Relaxed surfaces of Co2Ni8Ge (C2/m)

Miller indices refer to the conventional cell with roughly a = 12.8 Å, b = 3.5 Å, c = 5.6 Å, beta = 104.7°. A slab's termination, or an adsorbate's site, needn't be the most stable one. Unless it was free, the lattice is the bulk crystal's, which may come from another functional.

A (112) slab (8 Co, 4 Ge and 32 Ni atoms, net moment 30.4 μB), relaxed in RPBE:
44
Lattice="6.701 0 0 -0.562 9.0812 0 0 0 20.2712" pbc="T T F"
Ge 4.788 5.523 6.934
Ni 2.844 7.196 7.039
Ni 3.879 0.588 7.072
Ni 6.292 1.402 7.077
Co 1.932 2.231 7.113
Ni 4.337 3.048 7.084
Ni 0.055 3.87 7.066
Ni 2.396 4.698 7.072
Ni 0.482 6.345 7.078
Ni 5.245 8.011 7.063
Co 0.934 8.846 7.112
Ni 0.09 0.032 9.118
Ni 2.439 0.881 9.086
Ni 4.868 1.705 9.116
Co 0.528 2.532 9.071
Ni 2.905 3.35 9.104
Ni 5.323 4.176 9.114
Co 0.99 4.972 9.114
Ni 3.368 5.804 9.107
Ni 5.787 6.624 9.121
Ni 1.431 7.464 9.093
Ge 3.826 8.284 9.092
Ni 5.39 0.309 11.185
Ni 1.038 1.159 11.153
Ge 3.441 1.987 11.179
Ni 5.836 2.808 11.178
Ni 1.48 3.648 11.15
Ni 3.899 4.468 11.164
Co 6.277 5.299 11.157
Ni 1.944 6.096 11.157
Ni 4.362 6.922 11.168
Co 0.038 7.739 11.2
Ni 2.399 8.566 11.155
Ni 3.949 0.602 13.199
Co 6.332 1.426 13.159
Ni 2.022 2.261 13.208
Ni 4.422 3.076 13.232
Ni 0.083 3.926 13.193
Ni 4.871 5.574 13.2
Ni 0.51 6.402 13.205
Ni 2.93 7.223 13.187
Co 5.335 8.041 13.158
Ni 0.975 8.869 13.195
Ge 2.479 4.749 13.337

A (112) slab with C added as an adsorbate (1 C, 8 Co, 4 Ge and 32 Ni atoms, net moment 28.6 μB), relaxed in RPBE with the first 22 atoms held:
45
Lattice="6.701 0 0 -0.562 9.0812 0 0 0 20.2712" pbc="T T F"
Ge 4.788 5.523 5.684
Ni 3.879 0.588 5.822
Ni 6.292 1.402 5.827
Ni 4.337 3.048 5.834
Ni 0.055 3.87 5.816
Ni 2.396 4.698 5.822
Ni 0.482 6.345 5.828
Ni 2.844 7.196 5.789
Ni 5.245 8.011 5.813
Co 1.932 2.231 5.863
Co 0.934 8.846 5.862
Ni 2.439 0.881 7.836
Co 0.528 2.532 7.821
Ni 1.431 7.464 7.843
Ge 3.826 8.284 7.842
Ni 0.09 0.032 7.868
Ni 4.868 1.705 7.866
Ni 2.905 3.35 7.854
Ni 5.323 4.176 7.864
Co 0.99 4.972 7.864
Ni 3.368 5.804 7.857
Ni 5.787 6.624 7.871
Ni 5.386 0.308 9.918
Ni 1.037 1.16 9.884
Ge 3.437 1.986 9.946
Ni 5.846 2.811 9.92
Ni 1.491 3.635 9.923
Ni 3.899 4.469 9.905
Co 6.279 5.294 9.904
Ni 1.941 6.099 9.901
Ni 4.362 6.924 9.912
Co 0.033 7.747 9.949
Ni 2.388 8.572 9.912
Ni 3.964 0.589 11.945
Co 6.223 1.457 11.944
Ni 0.055 3.952 11.935
Ni 4.87 5.575 11.945
Ni 0.511 6.386 11.949
Ni 2.937 7.206 11.935
Co 5.308 8.016 11.9
Ni 4.392 3.102 11.975
Ni 1.028 8.81 12.021
Ni 2.019 2.301 12.075
Ge 2.475 4.772 12.089
C 0.913 1.131 12.91

A (112) slab with C added as an adsorbate (1 C, 8 Co, 4 Ge and 32 Ni atoms, net moment 28.6 μB), relaxed in RPBE with the first 22 atoms held:
45
Lattice="6.701 0 0 -0.562 9.0812 0 0 0 20.2712" pbc="T T F"
Ge 4.788 5.523 5.684
Ni 3.879 0.588 5.822
Ni 6.292 1.402 5.827
Ni 4.337 3.048 5.834
Ni 0.055 3.87 5.816
Ni 2.396 4.698 5.822
Ni 0.482 6.345 5.828
Ni 2.844 7.196 5.789
Ni 5.245 8.011 5.813
Co 1.932 2.231 5.863
Co 0.934 8.846 5.862
Ni 2.439 0.881 7.836
Co 0.528 2.532 7.821
Ni 1.431 7.464 7.843
Ge 3.826 8.284 7.842
Ni 0.09 0.032 7.868
Ni 4.868 1.705 7.866
Ni 2.905 3.35 7.854
Ni 5.323 4.176 7.864
Co 0.99 4.972 7.864
Ni 3.368 5.804 7.857
Ni 5.787 6.624 7.871
Ni 5.399 0.304 9.921
Ni 1.042 1.154 9.9
Ge 3.45 1.978 9.936
Ni 5.826 2.806 9.926
Ni 1.469 3.64 9.896
Ni 3.893 4.466 9.911
Co 6.272 5.301 9.899
Ni 1.94 6.09 9.901
Ni 4.357 6.929 9.912
Co 0.041 7.743 9.942
Ni 2.403 8.571 9.92
Co 6.398 1.516 11.941
Ni 0.091 3.944 11.948
Ni 0.509 6.394 11.947
Ni 2.902 7.166 11.935
Ni 0.967 8.857 11.946
Ni 3.894 0.584 12.017
Ni 2.03 2.275 11.956
Ni 4.412 3.104 11.979
Ni 4.869 5.546 11.954
Co 5.324 7.935 11.955
Ge 2.474 4.738 12.084
C 5.473 0.329 12.85

A (112) slab with C added as an adsorbate (1 C, 8 Co, 4 Ge and 32 Ni atoms, net moment 28.5 μB), relaxed in RPBE with the first 22 atoms held:
45
Lattice="6.701 0 0 -0.562 9.0812 0 0 0 20.2712" pbc="T T F"
Ge 4.788 5.523 5.684
Ni 3.879 0.588 5.822
Ni 6.292 1.402 5.827
Ni 4.337 3.048 5.834
Ni 0.055 3.87 5.816
Ni 2.396 4.698 5.822
Ni 0.482 6.345 5.828
Ni 2.844 7.196 5.789
Ni 5.245 8.011 5.813
Co 1.932 2.231 5.863
Co 0.934 8.846 5.862
Ni 2.439 0.881 7.836
Co 0.528 2.532 7.821
Ni 1.431 7.464 7.843
Ge 3.826 8.284 7.842
Ni 0.09 0.032 7.868
Ni 4.868 1.705 7.866
Ni 2.905 3.35 7.854
Ni 5.323 4.176 7.864
Co 0.99 4.972 7.864
Ni 3.368 5.804 7.857
Ni 5.787 6.624 7.871
Ni 5.403 0.292 9.914
Ni 1.068 1.155 9.855
Ge 3.435 1.998 9.939
Ni 5.804 2.771 9.946
Ni 1.436 3.654 9.934
Ni 3.87 4.478 9.901
Co 6.257 5.268 9.927
Ni 1.933 6.111 9.909
Ni 4.367 6.921 9.898
Ni 2.446 8.597 9.914
Co 0.058 7.746 9.956
Co 6.561 1.18 11.913
Ni 1.983 2.222 11.926
Ni 4.825 5.627 11.938
Ni 2.98 7.249 11.931
Co 5.348 8 11.896
Ni 4.1 0.798 12.047
Ni 0.46 6.362 11.964
Ni 1.123 8.786 11.957
Ni 4.107 3.341 12.098
Ni -0.102 3.751 12.08
Ge 2.257 4.828 12.112
C 5.391 2.247 12.596

A (112) slab with C added as an adsorbate (1 C, 8 Co, 4 Ge and 32 Ni atoms, net moment 28 μB), relaxed in RPBE with the first 22 atoms held:
45
Lattice="6.701 0 0 -0.562 9.0812 0 0 0 20.2712" pbc="T T F"
Ge 4.788 5.523 5.684
Ni 3.879 0.588 5.822
Ni 6.292 1.402 5.827
Ni 4.337 3.048 5.834
Ni 0.055 3.87 5.816
Ni 2.396 4.698 5.822
Ni 0.482 6.345 5.828
Ni 2.844 7.196 5.789
Ni 5.245 8.011 5.813
Co 1.932 2.231 5.863
Co 0.934 8.846 5.862
Ni 2.439 0.881 7.836
Co 0.528 2.532 7.821
Ni 1.431 7.464 7.843
Ge 3.826 8.284 7.842
Ni 0.09 0.032 7.868
Ni 4.868 1.705 7.866
Ni 2.905 3.35 7.854
Ni 5.323 4.176 7.864
Co 0.99 4.972 7.864
Ni 3.368 5.804 7.857
Ni 5.787 6.624 7.871
Ni 5.372 0.338 9.94
Ni 1.041 1.161 9.912
Ge 3.433 1.977 9.921
Ni 5.834 2.805 9.934
Ni 1.474 3.645 9.913
Ni 3.876 4.427 9.919
Co 6.281 5.228 9.891
Ni 1.964 6.086 9.919
Ni 4.317 6.922 9.905
Co 0.076 7.791 9.932
Ni 2.402 8.56 9.923
C 5.792 6.637 11.076
Co 6.344 1.441 11.907
Ni 3.939 0.604 11.965
Ni 2.026 2.26 11.97
Ni 4.42 3.036 11.987
Ni 0.081 3.877 11.977
Ni 2.902 7.252 11.981
Co 5.279 8.148 12.038
Ni 0.997 8.904 11.984
Ge 2.459 4.724 12.113
Ni 4.784 5.482 12.107
Ni 0.611 6.377 12.098
